Relaxed point defects in Y3Si6N11 (P4bm)

Each is one defect in a periodic cell, named by the atoms that it adds and removes. Nearby atoms may have rearranged, and its site needn't be the most stable one. Unless it was free, the lattice is the bulk crystal's, which may come from another functional.

One interstitial Cl atom (ClN44Si24Y12, charge +1), loosely relaxed in HSE06:
81
Lattice="0 0 9.7006 9.8995 0 0 0 9.8995 0" pbc="T T T"
Y 9.897 0.001 0.034
Y 4.95 4.952 0.033
Y 3.137 1.817 0.076
Y 8.101 3.147 0.071
Y 1.807 6.752 0.072
Y 6.764 8.086 0.08
N 4.946 0.004 0.335
Si 6.143 1.194 0.37
Si 1.183 3.769 0.371
Si 8.721 6.129 0.372
Si 3.757 8.706 0.372
N 0.002 4.948 0.471
N 7.674 0.76 1.038
N 0.778 2.218 1.032
N 5.716 2.728 1.037
N 2.733 4.173 1.032
N 7.17 5.727 1.033
N 4.195 7.175 1.038
N 9.124 7.68 1.032
N 2.222 9.136 1.037
Si 7.843 0.781 2.741
Si 0.774 2.068 2.742
Si 5.734 2.894 2.74
Si 2.882 4.177 2.742
Si 7.02 5.723 2.743
Si 4.17 7.007 2.741
Si 9.127 7.83 2.743
Si 2.057 9.116 2.74
N 1.765 0.782 3.344
N 9.096 1.806 3.342
N 4.168 3.186 3.344
N 6.76 4.146 3.344
N 3.143 5.754 3.342
N 5.734 6.714 3.347
N 0.803 8.093 3.344
N 8.134 9.115 3.346
N 6.414 1.464 3.51
N 3.486 8.435 3.511
N 1.518 3.432 3.555
N 8.384 6.466 3.557
Y 0 -0.001 4.881
Y 3.089 1.861 4.896
Y 8.145 3.191 4.941
Y 4.951 4.953 4.882
Y 1.758 6.704 4.939
Y 6.81 8.04 4.899
Si 6.21 1.26 5.193
Si 1.184 3.767 5.246
Si 8.722 6.128 5.246
Si 3.692 8.641 5.193
N 4.949 0.002 5.403
N 0.003 4.947 5.378
N 7.699 0.805 5.882
N 0.797 2.206 5.875
N 5.757 2.75 5.881
N 2.745 4.153 5.875
N 7.16 5.746 5.876
N 4.146 7.152 5.883
N 9.104 7.69 5.875
N 2.201 9.091 5.881
Cl 4.949 0.003 7.131
Si 7.878 0.826 7.61
Si 0.828 2.04 7.596
Si 5.779 2.929 7.609
Si 2.911 4.123 7.596
Si 6.992 5.777 7.596
Si 4.125 6.972 7.61
Si 9.073 7.859 7.596
Si 2.022 9.072 7.608
N 1.812 0.755 8.184
N 9.164 1.793 8.189
N 4.196 3.14 8.183
N 6.747 4.213 8.19
N 3.156 5.687 8.189
N 5.707 6.761 8.184
N 0.737 8.106 8.191
N 8.087 9.142 8.184
N 1.549 3.402 8.398
N 8.354 6.497 8.4
N 6.59 1.639 8.453
N 3.312 8.261 8.453

One interstitial Cl atom (ClN44Si24Y12, atomic moments summing to 0.8 μB), relaxed in HSE06:
81
Lattice="0 0 9.7006 9.8995 0 0 0 9.8995 0" pbc="T T T"
Y 8.101 3.129 0.037
Y 1.805 6.752 0.043
Y 6.765 8.089 0.024
Si 6.158 1.159 0.304
Si 1.171 3.761 0.331
Si 8.708 6.126 0.338
Si 3.776 8.695 0.32
N 5.047 9.795 0.306
N 9.889 4.94 0.47
N 7.7 0.759 0.977
N 0.799 2.196 0.973
N 5.85 2.753 0.961
N 2.723 4.177 0.972
N 7.148 5.746 0.987
N 4.135 7.138 0.989
N 9.094 7.689 0.975
N 2.208 9.082 0.982
Cl 3.938 1.148 2.449
Si 7.86 0.832 2.696
Si 0.744 2.032 2.689
Si 5.828 2.923 2.673
Si 2.868 4.187 2.674
Si 6.979 5.782 2.7
Si 4.136 7.009 2.706
Si 9.102 7.832 2.692
Si 1.985 9.043 2.705
N 9.051 1.94 3.242
N 4.254 3.32 3.279
N 6.727 4.225 3.32
N 3.166 5.716 3.319
N 5.713 6.79 3.298
N 0.786 7.948 3.268
N 8.169 9.161 3.298
N 1.474 0.635 3.355
N 6.517 1.573 3.532
N 1.588 3.346 3.497
N 8.336 6.5 3.504
N 3.377 8.35 3.521
Y 3.04 1.723 4.887
Y 8.074 3.147 4.897
Y 4.972 4.99 4.903
Y 1.803 6.752 4.912
Y 6.779 8.115 4.883
Y 9.843 9.87 4.886
Si 6.115 1.195 5.187
Si 1.183 3.757 5.167
Si 8.716 6.128 5.166
Si 3.771 8.704 5.185
N 0.009 4.948 5.252
N 4.943 9.897 5.308
N 7.668 0.771 5.829
N 0.764 2.211 5.825
N 5.743 2.752 5.838
N 2.737 4.128 5.83
N 7.165 5.748 5.837
N 4.168 7.155 5.84
N 9.119 7.672 5.833
N 2.217 9.116 5.834
Si 7.838 0.787 7.54
Si 0.781 2.05 7.54
Si 5.757 2.899 7.55
Si 2.891 4.142 7.545
Si 9.101 7.827 7.549
Si 2.045 9.084 7.546
Si 7.011 5.744 7.553
Si 4.145 6.996 7.554
N 1.774 0.763 8.113
N 9.117 1.78 8.134
N 4.185 3.17 8.142
N 6.757 4.172 8.138
N 3.142 5.717 8.129
N 5.717 6.722 8.144
N 0.771 8.09 8.138
N 8.107 9.112 8.126
N 6.484 1.529 8.333
N 1.521 3.411 8.348
N 8.382 6.458 8.349
N 3.402 8.352 8.347
Y 3.111 1.798 9.667
Y 4.96 4.944 9.686
Y 9.893 9.884 9.685

One interstitial Cl atom (ClN44Si24Y12, charge -1), relaxed in HSE06:
81
Lattice="0 0 9.7006 9.8995 0 0 0 9.8995 0" pbc="T T T"
Y 3.13 1.808 0
Y 6.757 8.083 0.019
Y 8.089 3.126 0.057
Y 1.814 6.751 0.054
N 5.074 9.765 0.203
Si 6.149 1.161 0.308
Si 1.181 3.76 0.337
Si 8.712 6.128 0.34
Si 3.78 8.691 0.308
N 9.896 4.943 0.468
N 7.692 0.78 0.992
N 0.789 2.202 0.981
N 5.809 2.746 0.976
N 2.739 4.154 0.981
N 7.152 5.747 0.985
N 4.16 7.148 0.992
N 9.092 7.689 0.984
N 2.195 9.035 0.975
Cl 3.998 0.943 2.396
Si 7.839 0.838 2.711
Si 0.745 2.041 2.696
Si 5.78 2.941 2.706
Si 2.901 4.197 2.696
Si 6.99 5.756 2.701
Si 4.103 7.002 2.711
Si 9.084 7.851 2.701
Si 2 9.062 2.706
N 1.506 0.66 3.347
N 9.062 1.905 3.265
N 4.281 3.435 3.346
N 6.823 4.186 3.291
N 3.038 5.778 3.268
N 5.684 6.726 3.297
N 0.755 8.018 3.288
N 8.115 9.157 3.298
N 1.583 3.359 3.496
N 8.327 6.514 3.509
N 6.506 1.584 3.551
N 3.356 8.333 3.551
Y 3.134 1.809 4.719
Y 8.077 3.145 4.898
Y 4.957 4.979 4.87
Y 1.796 6.767 4.895
Y 6.751 8.089 4.881
Y 9.861 9.884 4.872
Si 6.128 1.185 5.202
Si 1.188 3.754 5.175
Si 8.714 6.127 5.169
Si 3.756 8.713 5.203
N 0.002 4.942 5.252
N 4.963 9.877 5.312
N 7.681 0.775 5.844
N 0.777 2.21 5.833
N 5.747 2.744 5.848
N 2.732 4.158 5.833
N 7.166 5.741 5.839
N 4.168 7.16 5.844
N 9.101 7.676 5.839
N 2.197 9.093 5.848
Si 0.8 2.043 7.545
Si 2.898 4.139 7.545
Si 7.852 0.797 7.552
Si 5.762 2.905 7.555
Si 7.008 5.745 7.553
Si 4.143 6.987 7.551
Si 9.094 7.833 7.553
Si 2.035 9.078 7.555
N 1.775 0.752 8.146
N 9.132 1.785 8.147
N 4.19 3.167 8.148
N 6.758 4.178 8.149
N 3.152 5.708 8.145
N 5.718 6.726 8.142
N 0.76 8.085 8.149
N 8.109 9.12 8.139
N 6.508 1.554 8.347
N 3.385 8.33 8.347
N 1.532 3.408 8.355
N 8.378 6.462 8.352
Y 4.957 4.941 9.694
Y 9.898 9.882 9.694
